Relaxed crystal structures

HgAs (P-3m1), relaxed in r2SCAN+rVV10:
{"group": "P-3m1", "cell": {"a": 3.524, "c": 9.978}, "sites": [["Hg", "2d", "1/3", "2/3", 0.1327], ["As", "2d", "1/3", "2/3", 0.5698]]}

Cs5As6I (P-6m2), relaxed in r2SCAN+rVV10:
{"group": "P-6m2", "cell": {"a": 9.796, "c": 5.684}, "sites": [["As", "6l", 0.2444, 0.0006, 0], ["Cs", "1b", 0, 0, 0.5], ["Cs", "1e", "2/3", "1/3", 0], ["Cs", "3k", 0.4755, 0.5245, 0.5], ["I", "1c", "1/3", "2/3", 0]]}

Cs5As6F (P-6m2), relaxed in r2SCAN+rVV10:
{"group": "P-6m2", "cell": {"a": 9.479, "c": 5.873}, "sites": [["As", "6l", 0.2502, -0.0012, 0], ["Cs", "1b", 0, 0, 0.5], ["Cs", "1e", "2/3", "1/3", 0], ["Cs", "3k", 0.495, 0.505, 0.5], ["F", "1f", "2/3", "1/3", 0.5]]}

Li5MgVNiAs4 (I222), relaxed in r2SCAN+rVV10:
{"group": "I222", "cell": {"a": 12.01, "b": 5.894, "c": 5.796}, "sites": [["V", "2a", 0, 0, 0], ["Ni", "2c", 0, 0, 0.5], ["Mg", "2b", 0.5, 0, 0], ["Li", "2d", 0, 0.5, 0], ["Li", "4e", 0.2544, 0, 0], ["Li", "4f", 0.2493, 0, 0.5], ["As", "8k", 0.1165, 0.2251, 0.2426]]}

Li6MoNiAs4 (I222), relaxed in r2SCAN+rVV10:
{"group": "I222", "cell": {"a": 11.806, "b": 5.987, "c": 5.754}, "sites": [["Mo", "2a", 0, 0, 0], ["Ni", "2c", 0, 0, 0.5], ["Li", "2b", 0.5, 0, 0], ["Li", "2d", 0, 0.5, 0], ["Li", "4e", 0.257, 0, 0], ["Li", "4f", 0.2507, 0, 0.5], ["As", "8k", 0.1163, 0.2276, 0.2497]]}

Li6WNiAs4 (I222), relaxed in r2SCAN+rVV10:
{"group": "I222", "cell": {"a": 11.826, "b": 5.997, "c": 5.736}, "sites": [["W", "2a", 0, 0, 0], ["Ni", "2c", 0, 0, 0.5], ["Li", "2b", 0.5, 0, 0], ["Li", "2d", 0, 0.5, 0], ["Li", "4e", 0.2572, 0, 0], ["Li", "4f", 0.2497, 0, 0.5], ["As", "8k", 0.1166, 0.2283, 0.2484]]}

Na6WNiAs4 (I222), relaxed in r2SCAN+rVV10:
{"group": "I222", "cell": {"a": 13.476, "b": 6.833, "c": 5.79}, "sites": [["W", "2a", 0, 0, 0], ["Ni", "2c", 0, 0, 0.5], ["Na", "2b", 0.5, 0, 0], ["Na", "2d", 0, 0.5, 0], ["Na", "8k", 0.3169, 0.3003, 0.2337], ["As", "8k", 0.1046, 0.2002, 0.2488]]}

K4Li2WNiAs4 (I222), relaxed in r2SCAN+rVV10:
{"group": "I222", "cell": {"a": 15.109, "b": 6.211, "c": 5.963}, "sites": [["W", "2a", 0, 0, 0], ["Ni", "2c", 0, 0, 0.5], ["Li", "2b", 0.5, 0, 0], ["Li", "2d", 0, 0.5, 0], ["K", "8k", 0.3251, 0.2269, 0.238], ["As", "8k", 0.0895, 0.2214, 0.2477]]}

Cs4Li2WNiAs4 (I222), relaxed in r2SCAN+rVV10:
{"group": "I222", "cell": {"a": 17.423, "b": 6.27, "c": 6.004}, "sites": [["W", "2a", 0, 0, 0], ["Ni", "2c", 0, 0, 0.5], ["Li", "2b", 0.5, 0, 0], ["Li", "2d", 0, 0.5, 0], ["Cs", "8k", 0.325, 0.2251, 0.2392], ["As", "8k", 0.0767, 0.2184, 0.2477]]}

Na4Li2WNiAs4 (I222), relaxed in r2SCAN+rVV10:
{"group": "I222", "cell": {"a": 13.566, "b": 5.966, "c": 5.736}, "sites": [["W", "2a", 0, 0, 0], ["Ni", "2c", 0, 0, 0.5], ["Li", "2b", 0.5, 0, 0], ["Li", "2d", 0, 0.5, 0], ["Na", "8k", 0.3254, 0.2371, 0.239], ["As", "8k", 0.104, 0.2281, 0.2489]]}

K4Mg2TiNiAs4 (I222), relaxed in r2SCAN:
{"group": "I222", "cell": {"a": 15.697, "b": 6.194, "c": 6.137}, "sites": [["Ti", "2a", 0, 0, 0], ["Ni", "2c", 0, 0, 0.5], ["Mg", "2b", 0.5, 0, 0], ["Mg", "2d", 0, 0.5, 0], ["K", "8k", 0.3225, 0.2466, 0.2374], ["As", "8k", 0.0901, 0.2287, 0.2499]]}

K4LiMgTaNiAs4 (I222), relaxed in r2SCAN:
{"group": "I222", "cell": {"a": 15.752, "b": 6.18, "c": 6.031}, "sites": [["Ta", "2a", 0, 0, 0], ["Ni", "2c", 0, 0, 0.5], ["Mg", "2b", 0.5, 0, 0], ["Li", "2d", 0, 0.5, 0], ["K", "8k", 0.3234, 0.2372, 0.2417], ["As", "8k", 0.0908, 0.2275, 0.2497]]}

Na3Li2SrNbNiAs4 (P1), relaxed in r2SCAN:
{"group": "P1", "cell": {"a": 6.097, "b": 5.923, "c": 8.13, "alpha": 68.94, "beta": 68.17, "gamma": 89.77}, "sites": [["Nb", "1a", 0, 0, 0], ["Ni", "1a", -0.0004, 0.5002, -0.0084], ["Li", "1a", 0.493, 0.0027, 0.0031], ["Li", "1a", 0.4833, 0.4906, 0.0006], ["As", "1a", 0.1233, 0.1532, 0.2046], ["As", "1a", 0.8694, 0.3507, 0.7904], ["As", "1a", 0.3337, 0.8512, 0.7878], ["As", "1a", 0.67, 0.6488, 0.1953], ["Sr", "1a", 0.8996, 0.9068, 0.6487], ["Na", "1a", 0.0935, 0.567, 0.3329], ["Na", "1a", 0.5664, 0.1014, 0.3324], ["Na", "1a", 0.4262, 0.4363, 0.6433]]}

Na3Li2SrNbNiAs4 (P1), relaxed in r2SCAN+rVV10:
{"group": "P1", "cell": {"a": 6.067, "b": 5.898, "c": 8.091, "alpha": 68.94, "beta": 68.21, "gamma": 89.75}, "sites": [["Nb", "1a", 0, 0, 0], ["Ni", "1a", -0.0005, 0.5006, -0.0087], ["Li", "1a", 0.4932, 0.0028, 0.0027], ["Li", "1a", 0.4844, 0.4912, 0.0004], ["As", "1a", 0.1243, 0.1544, 0.2046], ["As", "1a", 0.8695, 0.3515, 0.789], ["As", "1a", 0.3345, 0.8512, 0.7866], ["As", "1a", 0.669, 0.6478, 0.197], ["Sr", "1a", 0.8998, 0.9077, 0.6475], ["Na", "1a", 0.0946, 0.5674, 0.3338], ["Na", "1a", 0.5652, 0.1004, 0.3335], ["Na", "1a", 0.4276, 0.4359, 0.6427]]}

Na3Li2BaNbNiAs4 (P1), relaxed in r2SCAN:
{"group": "P1", "cell": {"a": 6.144, "b": 5.953, "c": 8.256, "alpha": 69.95, "beta": 69.15, "gamma": 90.11}, "sites": [["Nb", "1a", 0, 0, 0], ["Ni", "1a", -0.001, 0.5034, -0.0096], ["Li", "1a", 0.4974, 0.0028, -0.0008], ["Li", "1a", 0.4989, 0.501, -0.0037], ["As", "1a", 0.1434, 0.1709, 0.1839], ["As", "1a", 0.8664, 0.3449, 0.7982], ["As", "1a", 0.3237, 0.8461, 0.7952], ["As", "1a", 0.676, 0.6532, 0.2003], ["Ba", "1a", 0.9001, 0.9139, 0.6271], ["Na", "1a", 0.1091, 0.5759, 0.3164], ["Na", "1a", 0.5725, 0.1134, 0.3164], ["Na", "1a", 0.4159, 0.4296, 0.653]]}

Na3Li2CaNbNiAs4 (P1), relaxed in r2SCAN+rVV10:
{"group": "P1", "cell": {"a": 5.999, "b": 5.845, "c": 7.977, "alpha": 68.42, "beta": 68.18, "gamma": 89.71}, "sites": [["Nb", "1a", 0, 0, 0], ["Ni", "1a", -0.0009, 0.4997, -0.0084], ["Li", "1a", 0.4919, 0.0024, 0.003], ["Li", "1a", 0.4768, 0.4854, 0.0022], ["As", "1a", 0.1128, 0.1408, 0.2205], ["As", "1a", 0.8685, 0.3555, 0.7838], ["As", "1a", 0.3394, 0.8533, 0.7823], ["As", "1a", 0.6658, 0.6448, 0.1953], ["Ca", "1a", 0.8979, 0.8994, 0.6614], ["Na", "1a", 0.0898, 0.5623, 0.3416], ["Na", "1a", 0.5606, 0.0929, 0.3406], ["Na", "1a", 0.4336, 0.4385, 0.6382]]}

Na3Li2SrNbNiAs4 (P1), relaxed in r2SCAN+rVV10:
{"group": "P1", "cell": {"a": 8.47, "b": 8.471, "c": 8.075, "alpha": 58.98, "beta": 89, "gamma": 88.51}, "sites": [["Nb", "1a", 0, 0, 0], ["Nb", "1a", 0.4976, 0.4998, -0.0091], ["Ni", "1a", 0.7519, 0.2496, -0.0031], ["Ni", "1a", 0.25, 0.7465, -0.0075], ["Li", "1a", 0.2517, 0.245, -0.0002], ["Li", "1a", 0.741, 0.759, -0.0088], ["Li", "1a", 0.0121, 0.4888, -0.0026], ["Li", "1a", 0.498, 0.0017, -0.0073], ["As", "1a", 0.9871, 0.14, 0.2048], ["As", "1a", 0.4869, 0.6387, 0.2001], ["As", "1a", 0.2601, 0.6109, 0.7828], ["As", "1a", 0.7591, 0.114, 0.7902], ["As", "1a", 0.7451, 0.5891, 0.7922], ["As", "1a", 0.2401, 0.0896, 0.789], ["As", "1a", 0.009, 0.6563, 0.197], ["As", "1a", 0.511, 0.1561, 0.2029], ["Sr", "1a", 0.0003, 0.8978, 0.6505], ["Na", "1a", 0.4941, 0.4098, 0.6524], ["Na", "1a", 0.0063, 0.4335, 0.6521], ["Na", "1a", 0.4911, 0.9298, 0.6471], ["Sr", "1a", 0.7609, 0.3396, 0.3406], ["Na", "1a", 0.2702, 0.8205, 0.3369], ["Na", "1a", 0.246, 0.3345, 0.3446], ["Na", "1a", 0.7263, 0.8247, 0.3398]]}

Na3Li2SrNbNiAs4 (Pm), relaxed in r2SCAN+rVV10:
{"group": "Pm", "cell": {"a": 7.562, "b": 4.197, "c": 8.132, "beta": 91.23}, "sites": [["Nb", "1a", 0.125, 0, 0.06], ["Ni", "1b", 0.9092, 0.5, 0.986], ["Li", "1b", 0.3431, 0.5, 0.5526], ["Li", "1a", 0.5904, 0, 0.456], ["As", "1a", 0.2562, 0, 0.3443], ["As", "1b", 0.6706, 0.5, 0.6096], ["As", "1b", 0.1985, 0.5, 0.8874], ["As", "1a", 0.7958, 0, 0.0946], ["Na", "1a", -0.0857, 0, 0.7199], ["Sr", "1b", 0.9457, 0.5, 0.3542], ["Na", "1b", 0.492, 0.5, 0.1749], ["Na", "1a", 0.5156, 0, 0.8217]]}
